Relaxed point defects in GaIn3O6 (Cm)

Each is one defect in a periodic cell, named by the atoms that it adds and removes. Nearby atoms may have rearranged, and its site needn't be the most stable one. Unless it was free, the lattice is the bulk crystal's, which may come from another functional.

One O vacancy (Ga9In27O53, charge +2), loosely relaxed in r2SCAN:
89
Lattice="0 9.9207 0 7.8893 4.9603 -6.0567 -11.8051 0 -6.1082" pbc="T T T"
O -4.462 9.924 -10.856
O -4.444 6.664 -10.612
O -4.442 13.184 -10.61
In -2.386 6.657 -10.302
In -2.384 13.184 -10.302
In -2.406 9.92 -10.236
O -0.328 6.591 -9.494
O -0.288 9.922 -9.502
O -0.327 13.252 -9.496
O -6.782 4.959 -9.446
O -6.837 8.296 -9.402
O -6.836 11.545 -9.402
O -2.643 4.96 -8.764
O -2.501 8.276 -8.729
O -2.5 11.566 -8.727
In -0.64 4.962 -8.079
In -0.253 8.254 -8.097
In -0.252 11.591 -8.097
In -6.872 3.295 -7.994
In -6.87 6.624 -7.995
In -6.865 9.92 -7.947
O -4.709 9.921 -7.574
O -4.745 3.291 -7.521
O -4.743 6.627 -7.521
O 2.02 8.258 -7.405
O 2.022 11.584 -7.407
Ga -3.873 4.958 -7.334
Ga -3.781 8.268 -7.349
Ga 2.822 9.921 -7.258
Ga -3.781 11.574 -7.347
Ga 3.57 7.221 -7.104
Ga 3.575 12.619 -7.108
O 5.907 4.958 -6.882
O 5.458 8.168 -6.852
O -0.578 9.923 -6.873
O 5.462 11.674 -6.854
O -0.688 3.302 -6.829
O -7.305 4.96 -6.799
O -0.698 6.624 -6.829
O -7.287 1.654 -6.726
O -7.285 8.266 -6.726
O -3.256 4.958 -5.567
O -9.857 3.351 -5.546
O -9.857 6.569 -5.546
O -3.306 8.28 -5.545
O -9.914 9.921 -5.51
O -3.305 11.563 -5.543
O 3.553 6.654 -5.378
O 3.356 9.919 -5.428
O 3.559 13.183 -5.38
In -0.06 9.924 -4.954
In -0.098 3.324 -4.906
In -6.728 4.962 -4.895
In 6.347 4.963 -4.915
In -0.092 6.6 -4.91
In 6.2 8.254 -4.921
In 6.202 11.595 -4.921
In -6.678 1.637 -4.821
O 1.082 4.96 -4.799
In -6.676 8.284 -4.822
O 0.897 8.256 -4.359
O 0.898 11.591 -4.359
O -5.686 3.322 -4.333
O -5.684 6.6 -4.334
In -3.602 3.313 -4.227
In -3.599 6.606 -4.23
In -3.609 9.92 -4.184
In 3.019 4.958 -4.095
O -5.701 9.922 -4.135
In 2.935 8.284 -4.023
In 2.937 11.555 -4.025
O -1.536 9.921 -3.527
O -1.533 3.347 -3.434
O -1.528 6.568 -3.436
O -3.685 1.664 -2.666
O -3.679 8.252 -2.671
O 2.753 3.335 -2.582
O -3.791 4.96 -2.64
O 2.754 6.585 -2.581
O 2.752 9.92 -2.528
In -1.499 1.632 -2.08
In -1.495 8.287 -2.084
In -1.717 4.959 -1.956
O 0.436 4.957 -1.536
O 0.535 1.679 -1.435
O 0.537 8.237 -1.436
Ga 1.462 3.342 -1.218
Ga 1.462 6.574 -1.218
Ga 1.451 9.92 -1.188

One Ga vacancy (Ga8In27O54, charge -3), loosely relaxed in r2SCAN:
89
Lattice="0 9.9207 0 7.8893 4.9603 -6.0567 -11.8051 0 -6.1082" pbc="T T T"
In -5.416 8.247 -10.863
In -5.417 11.596 -10.865
In -5.051 4.96 -10.81
O -4.398 9.922 -10.402
In -2.206 6.623 -10.241
In -2.325 9.921 -10.197
In -2.204 13.218 -10.242
O -4.37 6.712 -10.084
O -4.368 13.129 -10.088
O -0.052 6.745 -9.735
O -0.05 13.094 -9.737
O -0.225 9.92 -9.616
O -6.8 4.961 -9.525
O -6.959 8.313 -9.507
O -6.959 11.533 -9.508
O -2.139 4.96 -8.967
O -2.44 8.275 -8.643
O -2.44 11.567 -8.641
In -0.147 4.962 -8.307
In -0.188 8.269 -8.154
In -0.188 11.574 -8.156
In -6.96 3.28 -8.07
In -6.963 6.643 -8.071
In -7.007 9.922 -8.025
O 1.958 4.96 -7.661
O 1.932 8.29 -7.556
O 1.932 11.549 -7.56
O -4.74 9.922 -7.495
Ga 2.799 6.625 -7.33
Ga -3.762 8.304 -7.276
Ga 2.851 9.921 -7.301
Ga -3.761 11.54 -7.272
Ga 2.798 13.214 -7.333
O -5.205 2.744 -7.031
O -0.446 3.336 -6.993
O -0.451 6.587 -6.989
O -5.209 7.181 -7.037
O -0.603 9.922 -6.913
O -7.723 1.591 -6.817
O -7.393 4.962 -6.811
O -7.724 8.334 -6.816
O 5.876 8.267 -6.677
O 5.881 11.571 -6.682
O 6.017 4.957 -6.598
O -10.472 9.922 -5.572
O -9.995 3.322 -5.533
O -9.996 6.6 -5.533
O 3.287 6.622 -5.535
O -3.055 8.267 -5.491
O 3.236 9.924 -5.491
O -3.055 11.567 -5.486
O 3.291 13.222 -5.538
In -6.44 1.761 -5.233
In -6.438 8.156 -5.235
O -2.434 4.944 -5.126
In -0.421 3.422 -4.995
In -6.585 4.959 -4.973
In -0.393 6.522 -4.991
In -0.229 9.932 -4.937
O 0.759 8.199 -4.573
O -5.592 9.92 -4.62
O 0.753 11.669 -4.578
O 0.844 4.963 -4.507
O -5.534 3.365 -4.308
O -5.526 6.552 -4.315
In 2.921 4.96 -4.219
In 2.803 8.253 -4.194
In 2.798 11.595 -4.195
In -3.471 3.339 -4.136
In -3.463 6.568 -4.147
In -3.567 9.916 -4.123
O -1.54 9.92 -3.335
O -1.48 3.223 -3.239
O -1.479 6.692 -3.249
O 2.717 3.34 -2.655
O 2.716 6.582 -2.656
O 2.606 9.924 -2.711
O -3.735 1.639 -2.594
O -3.734 8.275 -2.597
O -3.691 4.96 -2.538
In -1.62 1.63 -1.853
In -1.58 4.958 -1.897
In -1.618 8.286 -1.859
O 0.527 1.689 -1.52
O 0.537 4.96 -1.453
O 0.528 8.233 -1.521
Ga 1.458 3.31 -1.251
Ga 1.457 6.611 -1.251
Ga 1.391 9.922 -1.297

One In vacancy (Ga9In26O54, charge -3), loosely relaxed in r2SCAN:
89
Lattice="0 9.9207 0 7.8893 4.9603 -6.0567 -11.8051 0 -6.1082" pbc="T T T"
In -5.386 4.96 -11.01
O -4.397 9.917 -10.616
O -4.357 6.633 -10.52
O -4.356 13.208 -10.524
In -2.284 6.62 -10.23
In -2.345 9.92 -10.208
In -2.282 13.22 -10.229
O -6.814 4.959 -9.523
O -6.843 8.264 -9.504
O -0.314 9.92 -9.479
O -6.843 11.575 -9.504
O -0.247 6.631 -9.436
O -0.245 13.209 -9.437
O -2.475 4.961 -8.697
O -2.521 8.249 -8.718
O -2.523 11.592 -8.72
In -6.876 3.305 -8.056
In -6.876 6.614 -8.058
In -0.282 4.961 -7.978
In -6.87 9.92 -8.025
In -0.337 8.329 -7.885
In -0.336 11.513 -7.889
O -4.733 3.326 -7.597
O -4.733 6.598 -7.597
O -4.72 9.922 -7.618
O 1.898 4.955 -7.52
O 1.886 8.252 -7.484
O 1.884 11.581 -7.481
Ga -3.806 8.258 -7.353
Ga -3.806 11.588 -7.353
Ga -3.783 4.963 -7.336
Ga 2.863 6.612 -7.308
Ga 2.801 9.917 -7.257
Ga 2.861 13.219 -7.308
O 5.942 8.219 -6.88
O 5.942 11.615 -6.876
O -7.208 1.662 -6.772
O -0.761 3.326 -6.772
O -7.274 4.961 -6.826
O 5.894 4.959 -6.818
O -0.761 6.595 -6.769
O -7.207 8.256 -6.771
O -0.796 9.923 -6.735
O -3.42 8.224 -5.556
O -3.416 11.617 -5.557
O -9.795 3.325 -5.52
O -3.347 4.96 -5.54
O -9.799 6.594 -5.52
O 3.367 6.613 -5.504
O -9.798 9.919 -5.51
O 3.49 9.919 -5.512
O 3.365 13.222 -5.504
In -0.046 3.152 -4.887
In -6.807 4.958 -4.887
In -0.041 6.77 -4.884
In 6.328 8.247 -4.925
In 6.332 11.589 -4.922
In -6.673 1.648 -4.829
In -6.669 8.266 -4.829
O 0.886 4.96 -4.54
O -5.692 3.349 -4.42
O -5.691 6.566 -4.413
O -5.604 9.919 -4.418
In -3.624 3.319 -4.159
In 2.928 4.957 -4.158
In -3.621 6.598 -4.159
In 2.882 8.297 -4.156
O 0.888 8.369 -4.237
In -3.485 9.92 -4.237
O 0.886 11.485 -4.213
In 2.882 11.538 -4.157
O -1.577 3.339 -3.483
O -1.572 6.578 -3.481
O -1.583 9.916 -3.435
O -3.784 1.683 -2.652
O -3.785 8.231 -2.65
O 2.802 3.334 -2.567
O -3.794 4.959 -2.602
O 2.8 6.582 -2.569
O 2.844 9.917 -2.523
In -1.509 1.603 -2.103
In -1.514 8.312 -2.098
In -1.601 4.958 -2.015
O 0.561 4.956 -1.469
O 0.577 8.261 -1.352
O 0.577 1.652 -1.343
Ga 1.499 3.308 -1.209
Ga 1.497 6.605 -1.21
Ga 1.501 9.917 -1.221

One In vacancy (Ga9In26O54, charge -2, atomic moments summing to 0.8 μB), loosely relaxed in r2SCAN:
89
Lattice="0 9.9207 0 7.8893 4.9603 -6.0567 -11.8051 0 -6.1082" pbc="T T T"
In -5.356 4.958 -10.976
O -4.389 9.917 -10.575
O -4.344 6.647 -10.498
O -4.343 13.189 -10.503
In -2.276 6.617 -10.23
In -2.338 9.918 -10.194
In -2.275 13.217 -10.227
O -6.814 4.958 -9.515
O -0.239 6.612 -9.463
O -6.852 8.257 -9.51
O -6.852 11.578 -9.507
O -0.238 13.221 -9.462
O -0.291 9.919 -9.409
O -2.472 4.958 -8.696
O -2.467 8.274 -8.662
O -2.468 11.561 -8.66
In -6.887 3.304 -8.059
In -6.886 6.613 -8.061
In -0.285 4.957 -7.984
In -6.879 9.917 -8.045
In -0.276 8.268 -7.937
In -0.278 11.565 -7.929
O -4.735 3.322 -7.589
O -4.734 6.598 -7.588
O -4.724 9.918 -7.604
O 1.88 4.956 -7.52
O 1.88 8.265 -7.502
O 1.875 11.567 -7.499
Ga -3.78 4.961 -7.331
Ga 2.845 6.611 -7.309
Ga -3.81 8.251 -7.338
Ga 2.825 9.918 -7.264
Ga -3.815 11.588 -7.34
Ga 2.841 13.22 -7.308
O 5.925 8.229 -6.864
O 5.922 11.609 -6.86
O -7.231 1.655 -6.788
O -0.742 3.315 -6.774
O -7.302 4.96 -6.819
O 5.892 4.963 -6.776
O -0.742 6.601 -6.775
O -7.228 8.259 -6.786
O -0.737 9.91 -6.664
O -9.788 3.328 -5.506
O -3.327 4.96 -5.538
O -9.792 6.588 -5.508
O 3.335 6.617 -5.507
O -3.389 8.232 -5.547
O -9.831 9.916 -5.522
O 3.493 9.92 -5.521
O -3.389 11.608 -5.55
O 3.336 13.223 -5.508
In -6.659 1.644 -4.86
In -0.056 3.178 -4.868
In -6.814 4.959 -4.883
In -0.06 6.762 -4.869
In -6.657 8.27 -4.857
In 6.333 8.254 -4.916
In 6.333 11.579 -4.912
O 0.876 4.972 -4.499
O -5.699 3.349 -4.422
O -5.697 6.566 -4.415
O 0.873 8.436 -4.414
O -5.603 9.919 -4.414
O 0.877 11.443 -4.37
In -3.623 3.32 -4.159
In 2.93 4.959 -4.166
In -3.621 6.598 -4.159
In 2.873 8.302 -4.173
In -3.493 9.92 -4.209
In 2.874 11.537 -4.169
O -1.576 3.335 -3.467
O -1.573 6.59 -3.464
O -1.593 9.917 -3.4
O -3.797 1.69 -2.643
O 2.784 3.325 -2.583
O -3.788 4.959 -2.612
O 2.78 6.597 -2.589
O -3.799 8.226 -2.641
O 2.825 9.915 -2.55
In -1.538 1.606 -2.072
In -1.55 8.314 -2.062
In -1.597 4.96 -2.007
O 0.58 1.661 -1.391
O 0.56 4.956 -1.443
O 0.579 8.252 -1.407
Ga 1.502 3.311 -1.201
Ga 1.499 6.602 -1.203
Ga 1.49 9.917 -1.236

One interstitial O atom (Ga9In27O55, charge -2), loosely relaxed in r2SCAN:
91
Lattice="0 9.9207 0 7.8893 4.9603 -6.0567 -11.8051 0 -6.1082" pbc="T T T"
O -4.447 6.625 -10.491
O -4.412 9.946 -10.542
O -4.356 13.246 -10.537
In -2.386 6.633 -10.195
In -2.356 9.938 -10.199
In -2.268 13.239 -10.233
O -0.156 13.199 -9.675
O -6.848 4.974 -9.519
O -0.365 6.709 -9.513
O -6.856 8.259 -9.509
O -0.313 9.878 -9.521
O -6.812 11.562 -9.495
O -2.392 4.97 -8.684
O -2.548 8.296 -8.746
O -2.461 11.623 -8.729
In 0.043 4.913 -8.282
In -0.052 11.637 -8.198
In -6.823 3.312 -8.087
In -6.781 6.622 -8.078
In -6.757 9.899 -8.068
In -0.397 8.296 -7.928
O -4.664 3.301 -7.557
O 1.897 8.461 -7.627
O 2.119 4.767 -7.536
O -4.631 6.579 -7.467
O -4.618 9.905 -7.506
O 2.004 11.59 -7.381
Ga -3.687 4.93 -7.31
Ga 2.914 9.942 -7.252
Ga -3.697 11.56 -7.303
Ga 2.508 6.649 -7.227
Ga 3.026 13.152 -7.177
Ga -3.543 8.209 -7.106
O -0.597 3.379 -6.96
O 0.472 6.526 -7.021
O -7.31 1.642 -6.896
O -7.286 4.972 -6.871
O -0.668 10.165 -6.935
O 5.874 4.934 -6.841
O -7.206 8.258 -6.811
O 5.904 8.286 -6.841
O 5.889 11.571 -6.849
O -1.77 7.839 -6.203
O -9.873 3.309 -5.537
O -3.2 4.965 -5.497
O -9.867 6.606 -5.534
O 3.218 6.637 -5.477
O -9.888 9.957 -5.524
O -3.29 11.534 -5.469
O 3.418 9.902 -5.442
O 3.447 13.202 -5.367
O -4.168 8.332 -5.295
In -0.341 6.627 -5.126
In -6.884 1.735 -4.958
In -0.148 3.257 -5.004
In -6.363 8.263 -4.985
In -0.346 9.845 -5.003
In -6.799 4.97 -4.933
In 6.362 4.954 -4.909
In 6.343 8.295 -4.899
In 6.362 11.611 -4.914
O -5.668 3.32 -4.658
O 0.775 4.982 -4.452
O 0.832 11.48 -4.468
O 0.778 8.248 -4.432
In -3.656 3.301 -4.135
In 2.849 4.979 -4.129
O -5.795 6.499 -4.104
In -3.657 6.588 -4.112
In 2.84 8.268 -4.118
O -5.953 10.077 -4.127
In 2.892 11.537 -4.1
In -3.827 9.998 -3.954
O -1.566 3.259 -3.482
O -1.574 6.588 -3.46
O -1.685 9.938 -3.451
O -3.891 1.73 -2.552
O 2.749 3.302 -2.603
O -3.71 4.951 -2.613
O 2.779 6.618 -2.587
O -3.685 8.21 -2.579
O 2.781 9.907 -2.577
In -1.663 1.654 -1.995
In -1.54 4.953 -2.048
In -1.532 8.254 -2.045
O 0.515 1.65 -1.467
O 0.559 4.96 -1.468
O 0.563 8.271 -1.456
Ga 1.467 3.295 -1.22
Ga 1.494 6.61 -1.22
Ga 1.477 9.939 -1.219

One interstitial O atom (Ga9In27O55, charge -1, atomic moments summing to 0.9 μB), loosely relaxed in r2SCAN:
91
Lattice="0 9.9207 0 7.8893 4.9603 -6.0567 -11.8051 0 -6.1082" pbc="T T T"
In -5.412 4.959 -10.998
In -5.426 8.292 -10.99
In -5.379 11.611 -10.996
O -4.39 6.627 -10.519
O -4.371 9.937 -10.526
O -4.324 13.257 -10.501
In -2.239 13.238 -10.255
In -2.337 6.628 -10.237
In -2.316 9.932 -10.235
O -0.154 13.2 -9.616
O -6.84 4.977 -9.524
O -0.332 6.674 -9.515
O -6.843 8.262 -9.513
O -0.288 9.892 -9.488
O -6.8 11.577 -9.512
O -2.514 8.291 -8.752
O -2.393 4.97 -8.679
O -2.436 11.605 -8.716
In -0.12 4.91 -8.187
In -6.831 3.318 -8.082
In -6.838 6.617 -8.062
In -6.809 9.914 -8.066
In -0.192 11.6 -8.115
In -0.372 8.288 -7.955
O -4.676 3.297 -7.555
O 1.995 4.837 -7.552
O 1.885 8.384 -7.592
O -4.66 9.917 -7.573
O -4.68 6.566 -7.544
O 1.922 11.578 -7.456
Ga -3.702 4.931 -7.316
Ga 2.609 6.628 -7.28
Ga -3.695 8.21 -7.279
Ga 2.867 9.934 -7.286
Ga -3.717 11.561 -7.322
Ga 2.921 13.182 -7.253
O -7.322 1.659 -6.886
O -0.674 3.338 -6.892
O -7.295 4.959 -6.851
O 0.206 6.546 -6.945
O 5.862 4.951 -6.813
O -7.201 8.268 -6.807
O 5.86 8.281 -6.806
O -0.715 10.041 -6.839
O 5.873 11.579 -6.804
O -1.909 7.542 -6.202
O -9.828 3.315 -5.55
O -3.23 4.93 -5.507
O -9.844 6.61 -5.543
O 3.215 6.628 -5.501
O -9.848 9.947 -5.541
O 3.352 9.923 -5.476
O -3.275 11.555 -5.5
O -3.937 8.333 -5.397
O 3.389 13.226 -5.448
In -6.843 1.712 -4.96
In -0.173 3.333 -4.955
In -0.255 6.657 -4.975
In -6.42 8.264 -4.952
In -6.783 4.941 -4.922
In -0.188 9.956 -4.917
O -5.686 3.303 -4.532
O 0.813 4.998 -4.378
O 0.829 8.296 -4.392
O 0.885 11.605 -4.437
O -5.714 6.504 -4.261
O -5.808 10.058 -4.272
In 2.892 4.976 -4.154
In -3.653 3.297 -4.145
In -3.618 6.579 -4.146
In 2.897 8.271 -4.145
In 2.945 11.573 -4.131
In -3.724 9.993 -4.039
O -1.579 3.285 -3.441
O -1.577 6.602 -3.409
O -1.626 9.933 -3.441
O -3.85 1.698 -2.56
O 2.774 3.318 -2.613
O -3.739 4.959 -2.615
O 2.78 6.626 -2.595
O -3.732 8.232 -2.612
O 2.785 9.921 -2.598
In -1.647 1.663 -1.969
In -1.577 4.957 -1.986
In -1.579 8.266 -1.991
O 0.526 1.658 -1.463
O 0.546 4.962 -1.441
O 0.548 8.276 -1.441
Ga 1.488 3.308 -1.236
Ga 1.487 6.617 -1.23
Ga 1.487 9.937 -1.232

One interstitial Ga atom (Ga10In27O54, charge +3), loosely relaxed in r2SCAN:
91
Lattice="0 9.9207 0 7.8893 4.9603 -6.0567 -11.8051 0 -6.1082" pbc="T T T"
In -5.191 8.149 -11.055
In -5.118 11.691 -11.029
O -4.45 13.628 -10.868
O -4.434 6.262 -10.825
O -4.541 9.903 -10.234
In -2.401 6.633 -10.061
In -2.391 9.912 -10.11
In -2.463 13.248 -10.039
O -6.672 11.753 -9.607
O -0.299 6.616 -9.53
O -6.672 8.126 -9.531
O -0.305 9.939 -9.48
O -0.351 13.235 -9.525
O -7.004 4.96 -9.314
O -2.538 4.992 -8.645
O -2.494 8.269 -8.632
O -2.528 11.585 -8.632
In -6.509 9.973 -8.375
In -0.25 4.971 -8.061
In -6.897 3.289 -7.952
In -6.903 6.635 -7.972
In -0.215 8.278 -8.046
In -0.255 11.582 -8.032
O -4.735 3.307 -7.559
O 1.883 4.965 -7.489
O -4.766 6.669 -7.528
O 1.91 11.631 -7.458
O 1.93 8.229 -7.413
O -4.661 9.915 -7.381
Ga -3.856 4.987 -7.287
Ga 2.872 6.576 -7.263
Ga 2.824 9.938 -7.288
Ga 2.862 13.272 -7.271
Ga -3.73 8.257 -7.231
Ga -9.253 9.312 -7.233
Ga -3.764 11.61 -7.227
O -0.772 3.322 -6.871
O -0.758 6.629 -6.878
O -7.259 11.417 -6.903
O 6.136 11.649 -6.851
O 6.223 14.865 -6.908
O 5.846 8.271 -6.802
O -7.579 8.431 -6.84
O -0.566 9.923 -6.772
O -7.358 4.983 -6.723
O -3.448 4.977 -5.491
O 3.565 6.423 -5.464
O -3.227 8.251 -5.464
O -9.853 9.924 -5.542
O 3.361 9.956 -5.518
O -3.269 11.621 -5.46
O 3.566 13.411 -5.477
O -10.173 3.285 -5.427
O -10.269 6.623 -5.404
In 5.364 4.872 -5.102
In -6.747 1.63 -4.958
In -0.208 3.289 -4.963
In -0.182 6.673 -4.977
In -6.791 8.335 -4.925
In 0.089 9.935 -4.86
In -6.685 4.975 -4.834
O 0.842 4.974 -4.587
O -5.74 6.704 -4.434
O 1.024 8.196 -4.386
O -5.687 9.923 -4.4
O 1.01 11.682 -4.42
O -5.752 3.27 -4.332
In 3.117 8.229 -4.273
In -3.604 9.93 -4.185
In 3.079 11.627 -4.184
In -3.679 3.327 -4.134
In -3.669 6.63 -4.146
In 2.687 4.965 -3.79
O -1.608 3.374 -3.477
O -1.581 6.582 -3.487
O -1.498 9.935 -3.519
O 3.085 9.896 -2.768
O -3.746 1.619 -2.598
O -3.805 4.995 -2.62
O -3.731 8.305 -2.589
O 2.73 3.221 -2.504
O 2.718 6.688 -2.476
In -1.562 8.253 -2.161
In -1.599 1.727 -2.109
In -1.631 4.966 -1.974
O 0.551 4.909 -1.524
O 0.433 1.603 -1.376
O 0.801 8.433 -1.346
Ga 1.392 3.204 -1.171
Ga 1.36 6.58 -1.153
Ga 0.134 0.118 -0.113

One interstitial Ga atom (Ga10In27O54, charge +1), loosely relaxed in r2SCAN:
91
Lattice="0 9.9207 0 7.8893 4.9603 -6.0567 -11.8051 0 -6.1082" pbc="T T T"
In -5.422 4.968 -10.99
In -5.389 8.263 -11.006
In -5.422 11.558 -10.99
O -4.398 13.223 -10.451
O -4.368 6.608 -10.444
O -4.37 9.918 -10.44
In -2.299 6.587 -10.256
In -2.302 9.94 -10.253
In -2.339 13.225 -10.226
O -6.831 4.932 -9.496
O -0.226 6.59 -9.548
O -6.779 8.265 -9.473
O -0.23 9.932 -9.544
O -6.833 11.598 -9.497
O -0.305 13.224 -9.475
O -2.471 5.006 -8.654
O -2.47 11.527 -8.652
O -2.704 8.268 -8.527
In 0.527 8.263 -8.441
In -6.885 3.306 -8.073
In -0.279 4.976 -8.05
In -7.001 6.572 -8.073
In -7.003 9.961 -8.072
In -0.279 11.555 -8.047
O -4.771 3.306 -7.463
O 1.886 4.992 -7.472
O -4.9 6.51 -7.503
Ga -4.33 8.268 -7.473
O -4.902 10.025 -7.504
O 1.886 11.539 -7.472
Ga -3.801 4.94 -7.326
O 2.219 8.263 -7.308
Ga -3.803 11.593 -7.328
Ga 2.811 13.226 -7.299
Ga 3.024 6.525 -7.21
Ga 3.021 10.005 -7.212
O -0.594 6.859 -6.884
Ga -1.818 8.269 -6.879
O -0.595 9.679 -6.878
O -7.448 1.695 -6.83
O -0.727 3.308 -6.843
O -7.45 4.918 -6.832
O 5.846 4.976 -6.814
O -7.172 8.267 -6.829
O 5.847 8.267 -6.815
O 5.845 11.561 -6.813
O -3.281 8.266 -5.733
O -9.897 3.303 -5.484
O -3.331 4.959 -5.517
O -9.837 6.633 -5.527
O -9.835 9.894 -5.529
O -3.343 11.571 -5.516
O 3.349 13.226 -5.516
O 3.489 6.555 -5.428
O 3.485 9.975 -5.429
In -6.655 1.607 -5.018
In -6.664 5.003 -5.018
In -0.187 3.308 -4.921
In -0.047 6.614 -4.872
In -6.772 8.263 -4.874
In -0.046 9.92 -4.868
O 0.906 4.929 -4.429
O -5.66 6.638 -4.404
O 0.999 8.267 -4.425
O -5.663 9.889 -4.401
O 0.905 11.607 -4.428
O -5.822 3.306 -4.167
In 3.035 8.265 -4.181
In -3.647 3.306 -4.131
In 2.952 4.924 -4.138
In -3.61 6.596 -4.13
In -3.612 9.937 -4.128
In 2.951 11.607 -4.14
O -1.556 6.64 -3.468
O -1.557 9.89 -3.468
O -1.586 3.304 -3.431
O -3.789 8.267 -2.653
O -3.724 1.628 -2.631
O 2.75 3.305 -2.608
O -3.724 4.984 -2.631
O 2.731 6.622 -2.615
O 2.731 9.911 -2.615
In -1.552 1.654 -1.987
In -1.552 4.959 -1.986
In -1.611 8.267 -1.962
O 0.551 1.652 -1.423
O 0.551 4.955 -1.422
O 0.517 8.264 -1.432
Ga 1.5 3.303 -1.205
Ga 1.465 6.62 -1.215
Ga 1.465 9.908 -1.216

One interstitial Ga atom (Ga10In27O54, charge +2, atomic moments summing to 0.7 μB), loosely relaxed in r2SCAN:
91
Lattice="0 9.9207 0 7.8893 4.9603 -6.0567 -11.8051 0 -6.1082" pbc="T T T"
In -5.42 4.968 -10.998
In -5.377 8.265 -11.008
In -5.417 11.562 -10.997
O -4.39 13.226 -10.461
O -4.363 6.606 -10.45
O -4.365 9.924 -10.445
In -2.299 6.587 -10.256
In -2.301 9.941 -10.254
In -2.335 13.225 -10.226
O -6.829 4.93 -9.504
O -0.222 6.596 -9.531
O -6.776 8.266 -9.482
O -0.226 9.928 -9.529
O -6.83 11.6 -9.505
O -0.302 13.224 -9.467
O -2.459 5.007 -8.648
O -2.459 11.523 -8.646
O -2.707 8.267 -8.528
In 0.524 8.263 -8.439
In -6.876 3.306 -8.077
In -6.991 6.569 -8.082
In -6.993 9.963 -8.083
In -0.285 4.977 -8.046
In -0.286 11.553 -8.043
O -4.759 3.306 -7.469
O 1.871 4.995 -7.479
O -4.889 6.507 -7.507
Ga -4.339 8.267 -7.469
O -4.891 10.025 -7.507
O 1.87 11.536 -7.478
Ga -3.797 4.94 -7.324
O 2.207 8.264 -7.312
Ga -3.798 11.592 -7.325
Ga 2.798 13.226 -7.303
Ga 3.018 6.524 -7.211
Ga 3.015 10.006 -7.213
O -0.606 6.864 -6.859
Ga -1.828 8.268 -6.889
O -0.606 9.671 -6.854
O -7.434 1.694 -6.833
O -0.726 3.307 -6.84
O -7.437 4.918 -6.834
O 5.839 4.974 -6.821
O -7.119 8.267 -6.839
O 5.843 8.267 -6.814
O 5.84 11.561 -6.82
O -3.272 8.266 -5.734
O -9.883 3.304 -5.48
O -3.336 4.959 -5.51
O -9.815 6.634 -5.524
O -9.811 9.895 -5.526
O -3.348 11.573 -5.51
O 3.336 13.227 -5.525
O 3.466 6.554 -5.43
O 3.461 9.976 -5.431
In -6.661 1.604 -5.017
In -6.669 5.003 -5.016
In -0.2 3.309 -4.916
In -0.035 6.61 -4.855
In -6.785 8.263 -4.875
In -0.034 9.928 -4.853
O 0.902 4.921 -4.429
O -5.668 6.639 -4.409
O 0.995 8.268 -4.428
O -5.669 9.887 -4.405
O 0.901 11.618 -4.429
O -5.833 3.306 -4.166
In 3.036 8.265 -4.179
In -3.655 3.306 -4.125
In 2.952 4.922 -4.138
In -3.619 6.594 -4.127
In -3.62 9.938 -4.126
In 2.951 11.61 -4.141
O -1.562 6.644 -3.48
O -1.563 9.886 -3.48
O -1.595 3.305 -3.428
O -3.8 8.267 -2.658
O -3.731 1.628 -2.63
O 2.755 3.305 -2.608
O -3.731 4.984 -2.63
O 2.734 6.622 -2.616
O 2.734 9.91 -2.617
In -1.553 1.655 -1.985
In -1.554 4.958 -1.983
In -1.613 8.266 -1.965
O 0.552 1.65 -1.42
O 0.552 4.956 -1.419
O 0.518 8.264 -1.432
Ga 1.504 3.303 -1.203
Ga 1.47 6.62 -1.212
Ga 1.471 9.908 -1.213

One interstitial In atom (Ga9In28O54, charge +3), loosely relaxed in r2SCAN:
91
Lattice="0 9.9207 0 7.8893 4.9603 -6.0567 -11.8051 0 -6.1082" pbc="T T T"
In -5.149 8.132 -11.159
In -5.132 11.712 -11.157
O -4.384 6.269 -10.851
O -4.386 13.584 -10.852
O -4.575 9.919 -10.287
In -2.398 6.631 -10.056
In -2.399 9.922 -10.129
In -2.398 13.219 -10.054
O -6.623 8.059 -9.603
O -6.618 11.789 -9.607
O -0.317 6.619 -9.473
O -0.317 13.227 -9.474
O -0.349 9.925 -9.44
O -6.96 4.964 -9.286
O -2.533 4.964 -8.661
In -6.254 9.925 -8.666
O -2.519 8.266 -8.644
O -2.518 11.58 -8.645
In -0.286 4.964 -7.993
In -0.256 8.277 -7.981
In -0.258 11.57 -7.98
In -6.913 3.277 -7.945
In -6.915 6.649 -7.943
O -4.757 3.285 -7.542
O -4.759 6.634 -7.542
O 1.851 4.961 -7.45
O 1.896 8.227 -7.424
O -4.615 9.92 -7.406
O 1.895 11.617 -7.426
Ga -3.85 4.959 -7.293
Ga 2.817 9.923 -7.27
Ga 2.845 6.581 -7.237
Ga -3.737 8.223 -7.225
Ga -3.735 11.618 -7.226
Ga 2.844 13.263 -7.238
Ga -8.525 9.928 -7.004
O 6.048 4.964 -6.925
O -0.789 3.305 -6.813
O -0.79 6.623 -6.814
O 5.723 8.274 -6.812
O -7.34 8.462 -6.802
O -7.332 11.388 -6.802
O 5.735 11.576 -6.808
O -7.389 4.964 -6.733
O -0.627 9.923 -6.727
O -10.185 3.292 -5.451
O -3.354 4.964 -5.528
O -3.275 8.231 -5.463
O -9.645 9.926 -5.538
O 3.339 9.923 -5.488
O -3.273 11.616 -5.463
O 3.543 6.443 -5.449
O -10.209 6.637 -5.449
O 3.539 13.402 -5.449
In 5.586 4.96 -4.991
In -0.183 3.278 -4.907
In -0.186 6.655 -4.909
In -6.723 1.635 -4.838
In -6.788 4.966 -4.829
In -6.723 8.297 -4.839
In 0.052 9.926 -4.815
O 0.831 4.968 -4.47
O -5.744 3.31 -4.405
O -5.743 6.621 -4.41
O 1.03 8.199 -4.435
O -5.663 9.926 -4.401
O 1.033 11.652 -4.435
In -3.684 3.337 -4.165
In -3.683 6.589 -4.165
In 3.102 8.223 -4.207
In -3.599 9.924 -4.189
In 3.107 11.624 -4.21
In 2.772 4.963 -3.909
O -1.639 3.379 -3.479
O -1.639 6.55 -3.478
O -1.544 9.924 -3.495
O 3.215 9.926 -2.717
O -3.826 1.633 -2.625
O -3.857 4.965 -2.641
O -3.826 8.295 -2.625
O 2.754 3.248 -2.505
O 2.752 6.677 -2.505
In -1.721 1.737 -2.118
In -1.719 8.191 -2.117
In -1.702 4.964 -1.969
O 0.356 1.789 -1.52
O 0.465 4.964 -1.452
O 0.363 8.147 -1.525
Ga 1.372 3.312 -1.217
Ga 1.368 6.618 -1.22
In 0.285 9.926 -0.41
